Relaxed structures from a DFT study of N in place of O at the 180° domain wall on (100) in tetragonal PbTiO3

They can include metastable forms and reference structures, such as a clean host or a free molecule. Learned potentials proposed many of the starting structures, and made any amorphous part.

The defect with the wall at one place (NO107Pb36Ti36, charge -1), relaxed in r2SCAN+rVV10:
180
Lattice="8.2658 0 0 0 7.8106 0 0.0004 0.0001 35.1343" pbc="T T T"
Pb 4.102 0.2 -0.003
Pb 8.233 0.2 -0.002
O 2.025 1.861 0.007
O 6.156 1.865 0.006
Pb 4.101 4.105 -0.003
O 2.024 5.772 0.007
O 6.157 5.769 0.006
O 0.065 1.918 1.924
O 4.198 1.918 1.925
Ti 1.877 2.006 1.947
Ti 6.01 2.007 1.948
O 0.065 5.824 1.925
O 4.198 5.823 1.925
Ti 1.877 5.912 1.948
Ti 6.01 5.912 1.947
O 2.135 3.877 1.967
O 6.268 3.878 1.97
O 2.136 7.783 1.972
O 6.269 7.783 1.968
Pb 3.756 0.03 3.909
Pb 7.888 0.03 3.909
O 2.179 1.924 3.906
O 6.312 1.922 3.906
Pb 3.756 3.936 3.909
Pb 7.889 3.936 3.909
O 2.179 5.826 3.906
O 6.312 5.828 3.906
O 2.178 7.793 5.85
O 0.082 1.931 5.853
O 4.215 1.931 5.853
Ti 1.854 1.956 5.86
Ti 5.987 1.956 5.86
O 2.177 3.888 5.853
O 6.31 3.888 5.851
O 0.082 5.836 5.853
O 4.215 5.836 5.853
Ti 1.854 5.861 5.86
Ti 5.987 5.861 5.86
O 6.31 7.793 5.852
Pb 3.753 0.032 7.822
Pb 7.885 0.031 7.822
O 2.174 1.919 7.8
O 6.307 1.923 7.801
Pb 3.753 3.936 7.822
Pb 7.885 3.936 7.822
O 2.175 5.83 7.801
O 6.307 5.826 7.801
O 2.125 3.877 9.728
O 6.257 3.876 9.736
O 2.123 7.782 9.739
O 6.256 7.782 9.733
O 0.057 1.919 9.778
O 4.19 1.916 9.779
Ti 1.868 2.005 9.771
Ti 6.003 2.004 9.773
O 0.056 5.82 9.778
O 4.19 5.821 9.78
Ti 1.869 5.909 9.771
Ti 6.002 5.911 9.772
Pb 4.118 0.197 11.738
Pb 8.261 0.194 11.744
O 2.005 1.875 11.703
O 6.137 1.867 11.705
Pb 4.116 4.102 11.736
Pb 8.251 4.101 11.737
O 2.005 5.764 11.702
O 6.138 5.773 11.705
O 3.984 1.923 13.615
O 8.116 1.925 13.614
O 3.984 5.832 13.613
O 8.116 5.831 13.613
O 1.905 7.788 13.638
Ti 2.173 2.011 13.662
Ti 6.306 2.011 13.66
O 1.911 3.883 13.664
O 6.041 3.883 13.656
Ti 2.173 5.918 13.661
Ti 6.305 5.917 13.661
O 6.042 7.789 13.659
Pb 4.435 0.034 15.644
O 1.884 1.911 15.597
O 6.014 1.931 15.604
Pb 0.298 3.939 15.646
Pb 4.435 3.938 15.644
O 6.014 5.833 15.603
O 1.881 5.852 15.597
Pb 0.301 0.032 15.655
O 3.985 1.94 17.545
O 8.119 1.948 17.53
O 1.898 3.895 17.507
O 6.017 3.895 17.546
O 3.985 5.844 17.544
O 8.119 5.838 17.531
O 6.022 7.8 17.541
Ti 2.211 1.958 17.57
Ti 6.352 1.953 17.573
Ti 2.212 5.857 17.571
Ti 6.351 5.861 17.574
O 1.9 7.8 17.564
Pb 4.434 -0.001 19.544
O 6.029 1.943 19.509
O 1.915 1.989 19.493
Pb 4.431 3.904 19.538
O 1.917 5.799 19.494
O 6.029 5.845 19.509
Pb 0.334 3.901 19.577
Pb 0.358 7.808 19.611
Ti 2.247 1.905 21.474
O 4.039 1.974 21.47
Ti 6.329 1.952 21.475
O 8.103 1.955 21.471
O 1.848 3.895 21.47
O 6.038 3.895 21.47
O 4.038 5.814 21.471
Ti 6.33 5.846 21.474
O 8.104 5.835 21.471
Ti 2.246 5.89 21.473
N 1.926 7.801 21.471
O 6.021 7.8 21.471
Pb 0.363 7.805 23.343
O 6.033 1.943 23.433
O 1.919 1.99 23.449
Pb 0.339 3.898 23.377
Pb 4.434 3.902 23.419
O 1.919 5.799 23.45
O 6.033 5.845 23.433
Pb 4.438 7.804 23.413
Ti 2.219 1.948 25.376
O 3.992 1.941 25.393
Ti 6.36 1.945 25.373
O 8.126 1.949 25.408
O 1.907 3.894 25.435
O 6.024 3.894 25.396
Ti 2.219 5.848 25.376
O 3.991 5.845 25.393
O 8.126 5.839 25.408
Ti 6.361 5.852 25.374
O 1.909 7.8 25.378
O 6.03 7.799 25.402
O 1.893 1.923 27.348
O 6.023 1.941 27.341
Pb 0.31 3.903 27.309
Pb 4.445 3.903 27.31
O 6.024 5.843 27.341
O 1.892 5.861 27.347
Pb 0.313 7.808 27.302
Pb 4.445 7.808 27.311
O 3.98 1.937 29.301
O 8.112 1.936 29.3
Ti 2.209 1.951 29.281
Ti 6.342 1.952 29.28
O 1.887 3.893 29.291
O 6.019 3.893 29.298
O 3.98 5.844 29.301
O 8.112 5.845 29.301
Ti 2.209 5.859 29.281
Ti 6.342 5.857 29.281
O 1.886 7.798 29.31
O 6.018 7.798 29.295
Pb 0.302 0.031 31.222
Pb 4.435 0.031 31.222
O 1.88 1.932 31.243
O 6.015 1.926 31.242
Pb 0.304 3.935 31.222
Pb 4.435 3.936 31.222
O 1.881 5.827 31.243
O 6.015 5.833 31.241
O 3.991 1.921 33.225
O 8.123 1.923 33.227
Ti 2.179 2.009 33.193
Ti 6.311 2.01 33.192
O 1.919 3.88 33.187
O 6.05 3.88 33.181
O 3.991 5.827 33.226
O 8.123 5.825 33.226
Ti 2.179 5.915 33.192
Ti 6.311 5.914 33.193
O 1.919 7.786 33.178
O 6.052 7.785 33.183
Pb 8.237 4.106 35.131

The defect with the wall at one place (NO107Pb36Ti36, charge -1), relaxed in r2SCAN+rVV10:
180
Lattice="8.2658 0 0 0 7.8106 0 0.0004 0.0001 35.1343" pbc="T T T"
Pb 4.08 0.193 0.031
Pb 8.219 0.195 0.026
Pb 4.086 4.099 0.025
Pb 8.224 4.101 0.022
O 0.089 1.922 1.903
O 4.223 1.925 1.902
Ti 6.033 2.01 1.948
O 6.298 3.882 1.944
O 0.09 5.832 1.902
O 4.223 5.83 1.9
Ti 1.901 5.916 1.949
Ti 6.034 5.915 1.948
O 2.168 7.788 1.923
O 6.297 7.788 1.947
Ti 1.9 2.009 1.95
O 2.162 3.882 1.954
Pb 3.773 0.029 3.943
Pb 7.904 0.031 3.932
O 2.19 1.909 3.885
O 6.326 1.931 3.892
Pb 3.775 3.937 3.934
Pb 7.904 3.935 3.932
O 6.324 5.832 3.891
O 2.193 5.854 3.885
O 0.089 1.938 5.833
O 4.221 1.948 5.818
O 2.174 3.894 5.793
O 6.323 3.894 5.835
O 0.089 5.844 5.832
O 4.221 5.836 5.82
O 6.317 7.799 5.828
Ti 1.863 1.955 5.858
Ti 5.988 1.952 5.861
Ti 1.862 5.855 5.858
Ti 5.988 5.859 5.862
O 2.174 7.799 5.854
O 6.31 1.942 7.798
O 2.159 1.989 7.782
Pb 7.909 3.902 7.825
O 2.157 5.798 7.781
O 6.312 5.844 7.797
Pb 7.906 7.808 7.831
Pb 3.74 3.9 7.865
Pb 3.716 7.804 7.899
Ti 1.828 1.903 9.762
Ti 6.009 1.95 9.762
O 0.037 1.973 9.759
O 4.235 1.955 9.759
O 2.227 3.896 9.759
O 6.302 3.894 9.759
O 0.035 5.814 9.758
O 4.237 5.834 9.758
Ti 6.011 5.844 9.762
Ti 1.826 5.887 9.761
N 2.148 7.8 9.759
O 6.318 7.8 9.759
Pb 3.712 7.8 11.631
O 6.307 1.943 11.722
O 2.155 1.989 11.737
Pb 3.736 3.897 11.664
Pb 7.906 3.897 11.706
O 2.155 5.8 11.737
O 6.308 5.845 11.722
Pb 7.903 7.804 11.7
O 0.083 1.941 13.681
Ti 1.856 1.947 13.664
O 4.214 1.949 13.696
Ti 5.98 1.943 13.661
O 2.167 3.894 13.723
O 6.316 3.894 13.684
O 0.083 5.846 13.681
Ti 1.855 5.846 13.664
O 4.215 5.838 13.695
Ti 5.98 5.85 13.661
O 2.166 7.799 13.666
O 6.311 7.799 13.69
O 2.183 1.923 15.636
O 6.317 1.941 15.63
Pb 3.765 3.901 15.597
Pb 7.895 3.901 15.598
O 6.317 5.843 15.63
O 2.183 5.861 15.636
Pb 3.762 7.806 15.59
Pb 7.896 7.806 15.598
O 0.095 1.937 17.59
O 4.229 1.936 17.589
Ti 1.866 1.95 17.569
Ti 5.999 1.951 17.569
O 2.188 3.893 17.579
O 6.322 3.893 17.586
O 0.095 5.843 17.589
O 4.229 5.844 17.589
Ti 1.866 5.858 17.569
Ti 5.999 5.857 17.569
O 2.189 7.798 17.599
O 6.323 7.798 17.583
Pb 3.772 0.03 19.509
Pb 7.905 0.03 19.51
O 2.196 1.933 19.532
O 6.326 1.925 19.53
Pb 3.771 3.934 19.509
Pb 7.905 3.935 19.51
O 2.194 5.825 19.532
O 6.327 5.834 19.53
O 0.085 1.923 21.514
O 4.218 1.921 21.515
Ti 1.896 2.009 21.481
Ti 6.029 2.009 21.481
O 2.159 3.88 21.478
O 6.29 3.88 21.468
O 0.085 5.825 21.514
O 4.218 5.827 21.515
Ti 1.896 5.914 21.481
Ti 6.029 5.914 21.481
O 2.156 7.785 21.466
O 6.291 7.785 21.472
Pb 4.103 0.199 23.419
Pb 8.237 0.2 23.42
O 2.051 1.859 23.429
O 6.185 1.866 23.429
Pb 4.103 4.105 23.418
Pb 8.236 4.105 23.419
O 2.052 5.775 23.429
O 6.185 5.767 23.428
O 4.01 1.919 25.348
O 8.143 1.916 25.348
O 4.01 5.822 25.348
O 8.143 5.824 25.348
Ti 2.197 2.007 25.37
Ti 6.33 2.007 25.37
O 1.939 3.877 25.388
O 6.074 3.877 25.394
Ti 2.197 5.912 25.37
Ti 6.33 5.912 25.37
O 1.941 7.782 25.396
O 6.072 7.782 25.39
Pb 0.318 0.032 27.33
Pb 4.451 0.031 27.331
O 1.896 1.925 27.328
O 6.029 1.92 27.328
Pb 0.318 3.937 27.331
Pb 4.452 3.937 27.331
O 1.897 5.823 27.329
O 6.029 5.829 27.328
O 3.992 1.93 29.276
O 8.125 1.93 29.276
Ti 2.22 1.956 29.282
Ti 6.353 1.956 29.282
O 1.897 3.887 29.278
O 6.03 3.887 29.272
O 3.992 5.836 29.276
O 8.125 5.836 29.275
Ti 2.22 5.862 29.282
Ti 6.353 5.861 29.283
O 1.897 7.792 29.27
O 6.03 7.792 29.276
Pb 0.32 0.031 31.244
Pb 4.455 0.032 31.244
O 1.9 1.916 31.223
O 6.034 1.923 31.223
Pb 0.321 3.937 31.244
Pb 4.454 3.936 31.244
O 1.9 5.831 31.223
O 6.034 5.825 31.224
O 1.951 3.876 33.149
O 4.018 1.916 33.2
O 8.149 1.918 33.201
Ti 2.205 2.004 33.193
Ti 6.337 2.004 33.195
O 6.082 3.876 33.159
O 4.018 5.822 33.201
O 8.15 5.819 33.202
Ti 2.205 5.909 33.193
Ti 6.337 5.91 33.194
O 1.95 7.781 33.164
O 6.085 7.781 33.154
O 2.069 1.878 35.125
O 6.202 1.865 35.127
O 2.068 5.76 35.125
O 6.202 5.774 35.127

The defect with the wall at one place (NO107Pb36Ti36, charge -1), relaxed in r2SCAN+rVV10:
180
Lattice="8.2658 0 0 0 7.8106 0 0.0004 0.0001 35.1343" pbc="T T T"
Pb 4.092 0.201 0.013
Pb 8.225 0.201 0.013
O 2.042 1.87 0
O 6.174 1.863 0
Pb 4.092 4.106 0.013
Pb 8.226 4.107 0.013
O 2.042 5.766 0
O 6.175 5.772 0
O 0.075 1.921 1.914
O 4.208 1.921 1.915
O 0.075 5.827 1.914
O 4.208 5.827 1.914
Ti 1.887 2.01 1.95
Ti 6.02 2.011 1.951
O 2.147 3.88 1.961
O 6.281 3.88 1.954
Ti 1.888 5.916 1.95
Ti 6.02 5.916 1.95
O 2.149 7.785 1.951
O 6.28 7.785 1.958
Pb 3.764 0.034 3.922
Pb 7.896 0.035 3.921
O 2.185 1.919 3.897
O 6.319 1.927 3.897
Pb 3.764 3.94 3.922
Pb 7.897 3.939 3.922
O 2.187 5.836 3.897
O 6.318 5.828 3.897
O 0.087 1.933 5.843
O 4.22 1.935 5.843
O 2.181 3.89 5.829
O 6.315 3.89 5.842
O 0.086 5.838 5.843
O 4.22 5.836 5.843
O 2.181 7.795 5.848
O 6.313 7.795 5.837
Ti 1.859 1.96 5.862
Ti 5.993 1.958 5.864
Ti 1.859 5.863 5.863
Ti 5.992 5.864 5.863
Pb 3.758 0.032 7.836
Pb 7.892 0.031 7.838
O 2.175 1.938 7.792
O 6.307 1.921 7.794
Pb 3.759 3.938 7.837
Pb 7.89 3.939 7.836
O 2.174 5.815 7.79
O 6.307 5.832 7.793
O 2.118 3.879 9.747
O 6.246 3.878 9.721
O 2.117 7.784 9.697
O 6.252 7.784 9.731
O 0.055 1.918 9.766
O 4.19 1.914 9.764
Ti 1.867 1.998 9.77
Ti 6.004 2.001 9.773
O 0.054 5.826 9.759
O 4.19 5.828 9.762
Ti 1.866 5.905 9.771
Ti 6.004 5.907 9.774
Pb 4.153 0.176 11.745
O 1.994 1.838 11.696
O 6.114 1.885 11.703
O 1.985 5.825 11.697
O 6.119 5.778 11.703
Pb 0.038 0.166 11.768
Pb 0.035 4.074 11.77
Pb 4.175 4.075 11.76
O 3.985 1.933 13.609
O 8.119 1.94 13.591
O 1.907 3.887 13.587
O 6.031 3.886 13.647
O 3.986 5.829 13.609
O 8.119 5.834 13.596
O 6.033 7.792 13.64
Ti 2.177 2.009 13.659
Ti 6.316 2.005 13.66
Ti 2.177 5.909 13.658
Ti 6.316 5.916 13.661
O 1.918 7.792 13.683
Pb 4.421 0.029 15.647
O 6.016 1.935 15.604
O 1.901 1.993 15.587
Pb 4.42 3.937 15.641
O 1.907 5.782 15.587
O 6.014 5.838 15.603
Pb 0.349 0.02 15.712
Pb 0.321 3.925 15.684
Ti 2.237 1.912 17.569
O 4.028 1.974 17.559
Ti 6.319 1.959 17.567
O 8.093 1.956 17.56
O 1.834 3.895 17.568
O 6.028 3.897 17.562
O 4.028 5.811 17.559
O 8.094 5.835 17.557
Ti 2.235 5.894 17.566
Ti 6.319 5.854 17.569
N 1.916 7.803 17.558
O 6.009 7.801 17.564
Pb 0.356 7.806 19.442
O 6.023 1.944 19.526
O 1.91 1.987 19.541
Pb 0.33 3.901 19.478
Pb 4.428 3.903 19.521
O 1.909 5.803 19.541
O 6.025 5.846 19.525
Pb 4.431 7.809 19.515
Ti 2.213 1.948 21.472
O 3.985 1.944 21.484
Ti 6.355 1.944 21.468
O 8.12 1.951 21.499
O 1.9 3.896 21.524
O 6.019 3.896 21.486
Ti 2.213 5.848 21.471
O 3.986 5.847 21.483
O 8.12 5.841 21.5
Ti 6.355 5.852 21.469
O 1.903 7.801 21.47
O 6.023 7.801 21.491
O 1.889 1.926 23.439
O 6.02 1.944 23.433
Pb 0.306 3.898 23.409
Pb 4.442 3.897 23.411
O 6.02 5.846 23.433
O 1.888 5.863 23.439
Pb 0.309 7.802 23.402
Pb 4.441 7.803 23.412
Ti 2.208 1.943 25.375
O 3.978 1.941 25.388
Ti 6.341 1.944 25.375
O 8.11 1.94 25.388
O 1.887 3.894 25.384
O 6.018 3.894 25.389
O 3.978 5.848 25.387
Ti 6.341 5.85 25.376
O 8.11 5.848 25.388
Ti 2.208 5.851 25.375
O 1.885 7.8 25.402
O 6.017 7.8 25.386
O 1.88 1.945 27.338
O 6.014 1.938 27.335
Pb 0.306 3.901 27.322
Pb 4.437 3.901 27.323
O 1.88 5.839 27.338
O 6.014 5.846 27.335
Pb 0.305 7.806 27.322
Pb 4.437 7.806 27.323
O 3.976 1.938 29.291
O 8.108 1.938 29.292
Ti 2.205 1.951 29.284
Ti 6.338 1.951 29.284
O 1.882 3.892 29.291
O 6.014 3.892 29.284
O 3.976 5.843 29.291
O 8.108 5.842 29.292
Ti 2.205 5.856 29.284
Ti 6.338 5.856 29.284
O 1.882 7.798 29.283
O 6.014 7.798 29.287
Pb 0.305 0.029 31.235
Pb 4.438 0.03 31.235
O 1.883 1.923 31.234
O 6.015 1.928 31.234
Pb 0.305 3.935 31.235
Pb 4.437 3.935 31.235
O 1.883 5.835 31.234
O 6.016 5.83 31.234
O 3.998 1.92 33.214
O 8.131 1.92 33.215
Ti 2.186 2.008 33.195
Ti 6.318 2.008 33.195
O 1.929 3.879 33.166
O 6.061 3.879 33.171
O 3.998 5.825 33.215
O 8.131 5.825 33.215
Ti 2.186 5.913 33.195
Ti 6.319 5.913 33.195
O 1.928 7.784 33.174
O 6.061 7.785 33.168

The defect with the wall at one place (NO107Pb36Ti36, charge -1), relaxed in r2SCAN+rVV10:
180
Lattice="8.2658 0 0 0 7.8106 0 0.0004 0.0001 35.1343" pbc="T T T"
Pb 4.096 0.198 0.035
Pb 8.227 0.198 0.036
Pb 4.096 4.103 0.035
Pb 8.229 4.103 0.035
O 0.104 1.932 1.902
O 4.237 1.932 1.903
O 2.18 3.89 1.944
O 6.313 3.89 1.938
O 0.105 5.838 1.902
O 4.237 5.838 1.902
O 2.181 7.795 1.937
O 6.314 7.795 1.94
Ti 1.916 2.017 1.956
Ti 6.048 2.017 1.956
Ti 1.916 5.923 1.956
Ti 6.048 5.922 1.956
Pb 3.789 0.036 3.941
Pb 7.921 0.036 3.94
O 2.209 1.932 3.887
O 6.342 1.937 3.886
Pb 3.789 3.942 3.94
Pb 7.922 3.942 3.94
O 2.21 5.846 3.887
O 6.342 5.841 3.886
O 0.106 1.946 5.827
O 4.238 1.947 5.829
O 2.2 3.901 5.82
O 6.332 3.901 5.826
O 4.238 5.85 5.829
O 0.106 5.851 5.827
O 2.199 7.806 5.833
O 6.331 7.806 5.824
Ti 1.877 1.959 5.869
Ti 6.011 1.958 5.87
Ti 1.878 5.863 5.869
Ti 6.011 5.864 5.87
O 6.323 1.946 7.784
O 2.189 1.958 7.786
O 2.188 5.841 7.786
O 6.323 5.854 7.784
Pb 3.772 0.003 7.852
Pb 7.902 0.002 7.854
Pb 3.77 3.908 7.853
Pb 7.901 3.908 7.854
O 0.082 1.947 9.736
O 4.214 1.943 9.736
O 2.176 3.901 9.743
O 6.301 3.901 9.718
O 0.082 5.853 9.736
O 4.214 5.857 9.736
O 2.174 7.806 9.704
O 6.307 7.806 9.722
Ti 1.853 1.948 9.777
Ti 5.987 1.951 9.782
Ti 1.853 5.86 9.777
Ti 5.988 5.856 9.782
O 2.165 1.912 11.687
O 6.285 1.945 11.685
O 2.165 5.886 11.687
O 6.285 5.851 11.685
Pb 3.761 0.002 11.773
Pb 7.872 0.002 11.782
Pb 3.762 3.907 11.764
Pb 7.873 3.905 11.786
O 0.039 1.956 13.628
O 2.1 3.899 13.564
O 6.211 3.898 13.607
O 0.039 5.843 13.63
O 6.212 7.803 13.602
O 4.171 1.949 13.652
Ti 1.841 1.961 13.67
Ti 5.98 1.954 13.7
O 4.172 5.845 13.653
Ti 1.84 5.854 13.67
Ti 5.982 5.866 13.698
O 2.101 7.804 13.686
O 1.955 2.032 15.594
O 6.065 1.95 15.614
O 1.959 5.757 15.594
O 6.063 5.837 15.614
Pb 4.135 0.015 15.71
Pb 0.134 3.912 15.742
Pb 4.156 3.926 15.665
Pb 0.168 0.009 15.767
O 8.069 1.94 17.526
O 3.997 1.998 17.522
O 3.996 5.798 17.522
O 8.071 5.859 17.525
N 1.906 7.806 17.514
Ti 2.184 1.919 17.578
Ti 6.267 1.959 17.552
O 1.792 3.899 17.575
O 6.025 3.899 17.58
Ti 2.182 5.891 17.577
Ti 6.268 5.856 17.552
O 5.969 7.804 17.567
O 5.992 1.942 19.527
O 1.878 1.977 19.537
Pb 0.303 3.902 19.514
Pb 4.422 3.904 19.541
O 1.877 5.821 19.537
O 5.992 5.854 19.527
Pb 0.332 7.808 19.484
Pb 4.425 7.808 19.549
Ti 2.195 1.95 21.484
O 3.966 1.948 21.482
Ti 6.335 1.947 21.474
O 8.102 1.948 21.484
O 1.875 3.899 21.502
O 6.003 3.899 21.477
Ti 2.194 5.85 21.483
O 3.965 5.849 21.481
O 8.102 5.849 21.485
Ti 6.335 5.853 21.475
O 1.881 7.804 21.465
O 6.002 7.804 21.485
O 1.874 1.935 23.432
O 6.01 1.947 23.428
Pb 0.294 3.9 23.434
Pb 4.433 3.9 23.433
O 6.01 5.849 23.428
O 1.874 5.861 23.432
Pb 0.296 7.805 23.427
Pb 4.432 7.805 23.435
Ti 2.204 1.946 25.386
O 3.974 1.944 25.379
Ti 6.338 1.946 25.383
O 8.107 1.944 25.38
O 1.882 3.898 25.373
O 6.015 3.898 25.378
Ti 2.204 5.853 25.386
O 3.974 5.85 25.379
Ti 6.338 5.852 25.384
O 8.107 5.85 25.38
O 1.881 7.803 25.384
O 6.015 7.803 25.375
O 1.885 1.946 27.329
O 6.018 1.942 27.328
Pb 0.309 3.903 27.343
Pb 4.442 3.903 27.343
O 1.885 5.845 27.329
O 6.018 5.849 27.328
Pb 0.308 7.808 27.342
Pb 4.442 7.808 27.343
O 3.988 1.941 29.281
O 8.121 1.941 29.281
Ti 2.217 1.953 29.292
Ti 6.35 1.953 29.291
O 1.894 3.895 29.275
O 6.027 3.896 29.271
O 3.988 5.846 29.281
O 8.121 5.846 29.281
Ti 2.217 5.859 29.292
Ti 6.35 5.859 29.291
O 1.895 7.801 29.27
O 6.027 7.801 29.273
O 1.903 1.928 31.225
O 6.036 1.931 31.224
O 1.903 5.837 31.225
O 6.036 5.834 31.224
Pb 0.323 0.032 31.255
Pb 4.456 0.032 31.255
Pb 0.323 3.937 31.255
Pb 4.456 3.937 31.255
O 4.026 1.924 33.201
O 8.159 1.924 33.201
Ti 2.213 2.008 33.201
Ti 6.346 2.008 33.201
O 1.959 3.883 33.154
O 6.092 3.883 33.156
O 4.026 5.829 33.201
O 8.159 5.829 33.201
Ti 2.213 5.914 33.201
Ti 6.346 5.913 33.201
O 1.959 7.789 33.158
O 6.092 7.789 33.155
O 2.083 1.878 35.127
O 6.215 1.874 35.127
O 2.083 5.777 35.127
O 6.216 5.782 35.127

The defect with the wall at one place (NO107Pb36Ti36, charge -1), relaxed in r2SCAN+rVV10:
180
Lattice="8.2658 0 0 0 7.8106 0 0.0004 0.0001 35.1343" pbc="T T T"
O 1.992 1.878 0.011
O 6.126 1.873 0.012
O 1.993 5.776 0.011
O 6.126 5.781 0.012
O 0.049 1.923 1.938
O 4.182 1.923 1.938
Ti 1.862 2.008 1.938
Ti 5.995 2.008 1.938
O 0.049 5.828 1.937
O 4.182 5.828 1.938
Ti 1.862 5.914 1.938
Ti 5.994 5.914 1.938
O 2.116 3.883 1.985
O 6.249 3.883 1.981
O 2.116 7.788 1.98
O 6.249 7.788 1.984
Pb 3.752 0.032 3.884
Pb 7.885 0.032 3.884
O 2.172 1.927 3.913
O 6.305 1.93 3.914
Pb 3.752 3.937 3.884
Pb 7.885 3.937 3.884
O 2.172 5.837 3.913
O 6.304 5.834 3.914
Ti 1.857 1.953 5.847
Ti 5.99 1.953 5.848
Ti 1.857 5.858 5.847
Ti 5.99 5.858 5.848
O 0.086 1.941 5.857
O 4.22 1.941 5.857
O 2.18 3.895 5.863
O 6.313 3.895 5.867
O 0.086 5.846 5.857
O 4.219 5.846 5.857
O 2.18 7.8 5.868
O 6.313 7.8 5.865
O 2.19 1.946 7.809
O 6.322 1.941 7.81
Pb 3.766 3.902 7.796
Pb 7.898 3.902 7.796
O 2.19 5.844 7.809
O 6.322 5.849 7.81
Pb 3.766 7.808 7.797
Pb 7.899 7.808 7.796
O 0.1 1.944 9.759
Ti 1.87 1.945 9.753
O 4.233 1.944 9.759
Ti 6.002 1.946 9.755
O 2.193 3.897 9.765
O 6.325 3.897 9.76
O 0.1 5.85 9.759
Ti 1.87 5.852 9.753
O 4.233 5.85 9.758
Ti 6.002 5.851 9.755
O 2.193 7.803 9.754
O 6.326 7.803 9.762
O 2.2 1.936 11.706
O 6.331 1.947 11.71
Pb 3.78 3.899 11.705
Pb 7.907 3.899 11.706
O 6.331 5.849 11.71
O 2.2 5.86 11.706
Pb 3.778 7.804 11.713
Pb 7.909 7.804 11.704
O 2.2 3.899 13.637
O 0.108 1.949 13.656
Ti 1.879 1.949 13.655
O 4.239 1.948 13.653
Ti 6.005 1.946 13.665
O 6.337 3.899 13.66
O 0.109 5.848 13.657
Ti 1.88 5.849 13.655
O 4.239 5.85 13.653
Ti 6.005 5.853 13.664
O 2.193 7.804 13.672
O 6.339 7.804 13.652
O 6.348 1.941 15.611
O 2.196 1.976 15.601
Pb 3.772 3.901 15.624
Pb 7.918 3.904 15.598
O 2.197 5.822 15.601
O 6.348 5.855 15.611
Pb 7.915 7.808 15.591
Pb 3.742 7.808 15.655
Ti 1.89 1.921 17.562
O 4.271 1.938 17.611
O 0.078 1.999 17.616
Ti 6.073 1.96 17.587
O 2.284 3.898 17.562
O 6.314 3.899 17.558
O 0.079 5.797 17.617
Ti 1.893 5.892 17.562
O 4.269 5.861 17.614
Ti 6.072 5.856 17.587
N 2.168 7.806 17.625
O 6.373 7.804 17.571
Pb 3.906 0.012 19.372
Pb 8.202 0.015 19.428
Pb 3.94 3.913 19.399
O 6.274 1.949 19.524
O 2.12 2.034 19.544
Pb 8.185 3.929 19.478
O 2.115 5.754 19.545
O 6.277 5.838 19.524
Ti 6.36 1.954 21.44
Ti 6.357 5.867 21.442
Ti 2.233 1.961 21.469
O 4.035 1.956 21.511
O 8.169 1.95 21.487
O 6.129 3.898 21.53
O 4.036 5.843 21.507
O 8.168 5.844 21.486
Ti 2.234 5.854 21.469
O 1.974 7.804 21.45
O 6.129 7.803 21.537
O 1.974 3.899 21.576
Pb 0.313 0.001 23.367
Pb 4.468 0.003 23.358
Pb 0.312 3.907 23.375
Pb 4.467 3.905 23.354
O 1.91 1.91 23.452
O 6.055 1.946 23.454
O 1.91 5.887 23.451
O 6.055 5.851 23.453
Ti 2.221 1.948 25.362
O 3.993 1.947 25.403
O 8.127 1.943 25.402
Ti 6.353 1.951 25.357
O 1.899 3.901 25.394
O 6.039 3.901 25.421
Ti 2.222 5.859 25.362
O 3.993 5.854 25.403
Ti 6.353 5.856 25.357
O 8.126 5.857 25.402
O 1.901 7.806 25.435
O 6.034 7.806 25.416
Pb 0.302 0.002 27.287
Pb 4.438 0.002 27.285
Pb 0.305 3.908 27.286
Pb 4.439 3.908 27.286
O 6.018 1.945 27.354
O 1.886 1.959 27.352
O 1.886 5.84 27.352
O 6.017 5.854 27.354
O 3.969 1.946 29.311
O 8.102 1.947 29.31
Ti 2.197 1.96 29.27
Ti 6.33 1.959 29.269
O 1.876 3.901 29.319
O 6.008 3.901 29.312
O 8.102 5.849 29.309
Ti 2.197 5.863 29.271
O 3.969 5.851 29.311
Ti 6.33 5.864 29.269
O 1.876 7.806 29.305
O 6.01 7.806 29.315
Pb 0.286 0.036 31.198
Pb 4.42 0.037 31.199
Pb 0.286 3.942 31.199
Pb 4.419 3.942 31.198
O 1.866 1.931 31.251
O 5.999 1.937 31.252
O 1.865 5.846 31.251
O 5.999 5.84 31.252
O 3.971 1.932 33.236
O 8.104 1.931 33.236
Ti 2.159 2.017 33.183
Ti 6.292 2.017 33.183
O 1.895 3.89 33.194
O 6.028 3.89 33.2
O 3.971 5.837 33.236
O 8.104 5.838 33.236
Ti 2.159 5.922 33.184
Ti 6.292 5.922 33.183
O 1.895 7.795 33.202
O 6.027 7.795 33.198
Pb 4.113 0.198 35.102
Pb 8.244 0.199 35.103
Pb 4.111 4.104 35.103
Pb 8.243 4.104 35.104
